Relaxed structures: Fd-3m LaPt2(111) on Fm-3m Ir(111)

1 cell of LaPt2(111) on 4 of Ir(111), with [1-10] along [10-1]; the film is strained by −1.7% and −1.7% in the plane and +1.8% along its normal. The learned potential PET-MAD placed the film on the substrate, for up to three pairs of terminations. DFT then relaxed up to 6 Å on each side of the interface, with the rest of the substrate held and the rest of the film rigid, and the same atoms of each slab alone.

The strained slab of Fd-3m LaPt2(111) alone (6 La and 12 Pt atoms), relaxed in r2SCAN+rVV10:
18
Lattice="5.4201 0 0 -2.71 4.694 0 0 0 25.92" pbc="T T F"
Pt 2.711 1.566 6.539
La 0.006 3.128 6.825
Pt 1.355 0.786 8.771
Pt 4.058 0.789 8.775
Pt 2.703 3.127 8.772
La -0.004 3.131 10.353
Pt -2.707 4.693 11.008
La 2.719 1.558 11.585
Pt -0.002 1.564 13.284
Pt -1.356 3.909 13.275
Pt 1.357 3.908 13.283
La 2.704 1.566 14.975
Pt -0.006 3.131 15.557
La -0.002 0.003 16.101
Pt 2.725 0.01 17.869
Pt 1.362 2.333 17.862
Pt 4.057 2.352 17.874
La 5.407 0.011 19.405

The interface (24 Ir, 6 La and 12 Pt atoms), relaxed in r2SCAN+rVV10:
42
Lattice="5.4201 0 0 -2.71 4.694 0 0 0 38.4" pbc="T T F"
Ir 1.359 0.781 6.771
Ir 4.069 0.781 6.771
Ir 0.004 3.128 6.771
Ir 2.714 3.128 6.771
Ir 0.003 1.563 8.936
Ir 2.713 1.563 8.936
Ir -1.352 3.91 8.936
Ir 1.358 3.91 8.936
Ir 0 0 11.137
Ir 2.71 0 11.137
Ir -1.355 2.347 11.137
Ir 1.355 2.347 11.137
Ir 4.06 0.785 13.336
Ir 1.351 0.777 13.367
Ir -0.01 3.135 13.359
Ir 2.712 3.135 13.367
Ir -0.027 1.557 15.52
Ir 2.722 1.557 15.533
Ir 1.347 3.938 15.519
Ir -1.364 3.916 15.699
Ir 1.335 2.358 17.583
Ir 2.705 0.014 17.91
Ir 5.385 0.02 17.888
Ir 4.049 2.344 17.914
La 1.348 2.344 20.108
Pt 4.063 0.778 20.235
La -1.366 3.912 20.674
Pt -0.017 1.553 22.66
Pt 2.724 1.552 22.658
Pt 1.352 3.924 22.661
La -1.352 3.905 24.245
Pt 1.35 2.343 24.92
La 4.063 0.78 25.475
Pt 1.356 0.782 27.174
Pt -0.004 3.126 27.175
Pt 2.709 3.127 27.166
La 4.058 0.776 28.901
Pt -1.362 3.905 29.401
La 1.346 2.342 30.48
Pt 2.72 0.011 31.63
Pt 5.39 0.01 31.628
Pt 4.057 2.326 31.631

The strained slab of Fd-3m LaPt2(111) alone (6 La and 12 Pt atoms), relaxed in r2SCAN+rVV10:
18
Lattice="5.4201 0 0 -2.71 4.694 0 0 0 25.6" pbc="T T F"
La 1.363 2.329 6.888
Pt 4.076 0.763 7.467
La -1.35 3.897 8.133
Pt 2.703 1.559 9.746
Pt 0.001 1.559 9.762
Pt 1.351 3.898 9.766
La -1.348 3.898 11.499
Pt 1.353 2.335 12.057
La 4.065 0.773 12.63
Pt 1.358 0.775 14.329
Pt -0.002 3.12 14.33
Pt 2.711 3.12 14.32
La 4.06 0.769 16.055
Pt -1.36 3.898 16.556
La 1.348 2.336 17.635
Pt 2.722 0.004 18.785
Pt 5.392 0.003 18.782
Pt 4.059 2.319 18.786

The interface (24 Ir, 6 La and 12 Pt atoms), relaxed in r2SCAN+rVV10:
42
Lattice="5.4201 0 0 -2.71 4.694 0 0 0 40.32" pbc="T T F"
Ir 1.359 0.781 6.902
Ir 4.069 0.781 6.902
Ir 0.004 3.128 6.902
Ir 2.714 3.128 6.902
Ir 0.003 1.563 9.067
Ir 2.713 1.563 9.067
Ir -1.352 3.91 9.067
Ir 1.358 3.91 9.067
Ir 0 0 11.268
Ir 2.71 0 11.268
Ir -1.355 2.347 11.268
Ir 1.355 2.347 11.268
Ir 1.357 0.786 13.488
Ir 4.061 0.785 13.488
Ir -0.003 3.131 13.497
Ir 2.708 3.127 13.488
Ir -0.001 1.553 15.677
Ir 2.707 1.567 15.73
Ir -1.373 3.923 15.68
Ir 1.365 3.92 15.677
Ir 5.411 0.007 17.893
Ir -1.33 2.371 17.882
Ir 1.304 2.379 17.885
Ir -0.009 4.662 17.883
La 2.722 1.562 20.316
Pt 0.021 1.55 22.224
Pt -1.35 3.919 22.218
Pt 1.388 3.924 22.221
La 2.727 1.571 23.75
Pt 0.02 3.137 24.452
La 0.025 0.003 25.02
Pt 2.729 0.007 26.715
Pt -1.331 2.351 26.714
Pt 1.376 2.352 26.706
La 0.015 0.007 28.398
Pt 2.725 1.573 28.975
La 0.017 3.137 29.632
Pt 1.374 0.791 31.231
Pt 4.083 0.789 31.234
Pt 2.73 3.139 31.239
La 0.016 3.148 33.213
Pt 0.028 0.029 33.474

The strained slab of Fd-3m LaPt2(111) alone (6 La and 12 Pt atoms), relaxed in r2SCAN+rVV10:
18
Lattice="5.4201 0 0 -2.71 4.694 0 0 0 25.92" pbc="T T F"
La 2.77 1.535 6.535
Pt 0.203 1.553 8.073
Pt -1.387 3.785 8.081
Pt 1.347 4.043 8.071
La 2.763 1.562 9.833
Pt 0.057 3.127 10.36
La -2.645 4.686 10.941
Pt 1.407 2.34 12.643
Pt -1.3 2.339 12.651
Pt 0.05 4.689 12.652
La -2.664 4.689 14.336
Pt 2.757 1.561 14.913
La 0.048 3.125 15.569
Pt 1.405 0.778 17.168
Pt 4.114 0.776 17.172
Pt 2.761 3.127 17.176
La 0.048 3.136 19.151
Pt 0.059 0.017 19.411
